Relaxed structures: CsAuTeSe2

One point defect at a time was put into CsAuTeSe2: Te vacancy; Au-on-Te antisite; Cs interstitial. The perfect cell has 30 atoms. Its lattice was held, and the atoms relaxed.

CsAuTeSe2 (C2/c), relaxed in r2SCAN:
{"group": "C2/c", "cell": {"a": 6.871, "b": 13.524, "c": 7.928, "beta": 106.16}, "sites": [["Au", "4e", 0, 0.4263, 0.75], ["Cs", "4e", 0, 0.1476, 0.75], ["Se", "8f", 0.2258, 0.4181, 0.5635], ["Te", "4e", 0, 0.1985, 0.25]]}

A neutral Te vacancy in CsAuTeSe2 (C2/c), 30-atom cell, relaxed in r2SCAN:
29
Lattice="1.1036 -6.7622 7.6335 1.1036 6.7622 7.6335 -9.2008 0 7.4643" pbc="T T T"
Se -3.16 1.026 4.147
Au -5.145 0.94 5.517
Cs -1.748 -1.987 5.683
Te -1.748 2.546 5.683
Se -0.337 1.026 7.219
Se -4.306 -1.157 8.098
Au -6.349 -1.063 9.415
Cs -3.163 2.027 9.432
Te -2.744 -2.625 9.538
Te 0.351 4.138 9.461
Cs 0.77 -4.735 9.567
Au 0.95 -1.066 9.891
Se -8.391 -1.157 10.732
Se -1.273 -0.994 10.911
Se -5.618 1.076 11.877
Se 1.379 1.309 11.987
Cs -7.657 4.826 13.134
Te -4.207 2.787 13.19
Te -7.387 -3.976 13.273
Cs -3.937 -1.937 13.33
Au -7.553 0.94 13.313
Au -0.645 1.183 13.316
Se -5.976 -5.686 14.586
Se -2.669 1.309 14.646
Se -0.016 -0.994 15.722
Se -6.125 -1.356 16.21
Au -2.24 -1.066 16.741
Cs -5.245 2.074 17.048
Se -4.366 -1.356 17.887

A neutral Te vacancy in CsAuTeSe2 (C2/c), 30-atom cell, relaxed in PBEsol:
29
Lattice="0.9975 -6.4859 7.2645 0.9975 6.4859 7.2645 -9.1432 0 7.223" pbc="T T T"
Se -3.226 0.952 3.87
Au -5.154 0.813 5.313
Cs -1.787 -1.906 5.438
Te -1.787 2.472 5.438
Se -7.033 1.005 6.809
Se -0.348 0.952 7.006
Se -4.38 -1.085 7.634
Au -6.359 -0.899 9.05
Te 0.273 3.87 9.048
Cs 0.598 -4.543 9.089
Te -2.849 -2.616 9.092
Cs -3.175 1.943 9.052
Au 0.798 -0.93 9.423
Se -8.337 -1.085 10.465
Se -1.384 -0.989 10.528
Se -5.684 1.005 11.29
Se 1.192 1.255 11.312
Te -4.312 2.771 12.624
Cs -7.675 4.586 12.618
Te -7.408 -3.715 12.74
Cs -4.045 -1.9 12.745
Au -0.789 1.068 12.703
Au -7.563 0.813 12.786
Se -2.771 1.255 14.093
Se -0.195 -0.989 14.877
Se -6.246 -1.27 15.473
Au -2.377 -0.93 15.982
Cs -5.361 2.059 16.314
Se -4.476 -1.27 17.155

A neutral Au-on-Te antisite in CsAuTeSe2 (C2/c), 30-atom cell, relaxed in r2SCAN:
30
Lattice="1.1036 -6.7622 7.6335 1.1036 6.7622 7.6335 -9.2008 0 7.4643" pbc="T T T"
Se -3.066 1.154 4.154
Au -5.125 0.93 5.434
Cs -1.748 -2.016 5.683
Te -1.748 2.749 5.683
Se -0.431 1.154 7.212
Se -4.365 -1.188 8.028
Se -0.82 5.677 8.005
Au -6.349 -1.039 9.415
Cs -3.211 1.996 9.44
Au -2.764 5.682 9.449
Te -2.92 -2.729 9.515
Au 0.37 -1.08 9.55
Te 0.527 4.033 9.484
Cs 0.818 -4.766 9.559
Se -8.332 -1.188 10.802
Se -1.573 -1.085 10.994
Se -4.573 5.446 11.029
Se -5.645 1.045 11.92
Se 1.33 1.042 11.906
Cs -7.442 4.732 13.131
Te -7.506 -4.167 13.189
Cs -4.152 -2.031 13.332
Au -0.645 0.931 13.316
Te -4.088 2.595 13.275
Au -7.573 0.93 13.396
Se -5.949 -5.718 14.543
Se -2.619 1.042 14.727
Se -7.021 -1.317 15.435
Au -5.245 -1.383 17.048
Cs -5.245 2.094 17.048

A neutral Au-on-Te antisite in CsAuTeSe2 (C2/c), 30-atom cell, relaxed in PBEsol:
30
Lattice="0.9975 -6.4859 7.2645 0.9975 6.4859 7.2645 -9.1432 0 7.223" pbc="T T T"
Se -3.104 1.177 3.932
Au -5.112 0.853 5.284
Cs -1.787 -1.918 5.438
Te -1.787 2.848 5.438
Se -6.998 0.98 6.813
Se -0.47 1.177 6.944
Se -0.879 5.458 7.54
Se -4.429 -1.183 7.585
Au -6.359 -0.953 9.05
Cs -3.307 1.907 8.95
Te 0.407 3.729 9.043
Te -2.983 -2.756 9.098
Au 0.207 -0.973 9.106
Cs 0.73 -4.579 9.19
Se -8.288 -1.183 10.514
Se -1.697 -1.028 10.6
Se -4.569 5.204 10.638
Se 1.13 0.988 11.218
Se -5.719 0.98 11.286
Cs -7.442 4.533 12.616
Te -7.548 -3.929 12.683
Cs -4.278 -1.952 12.748
Au -0.789 0.843 12.703
Te -4.172 2.557 12.68
Au -7.606 0.853 12.815
Se -2.709 0.988 14.187
Se -7.151 -1.282 14.725
Au -5.361 -1.401 16.314
Au -1.786 -0.973 16.299
Cs -5.361 2.007 16.314
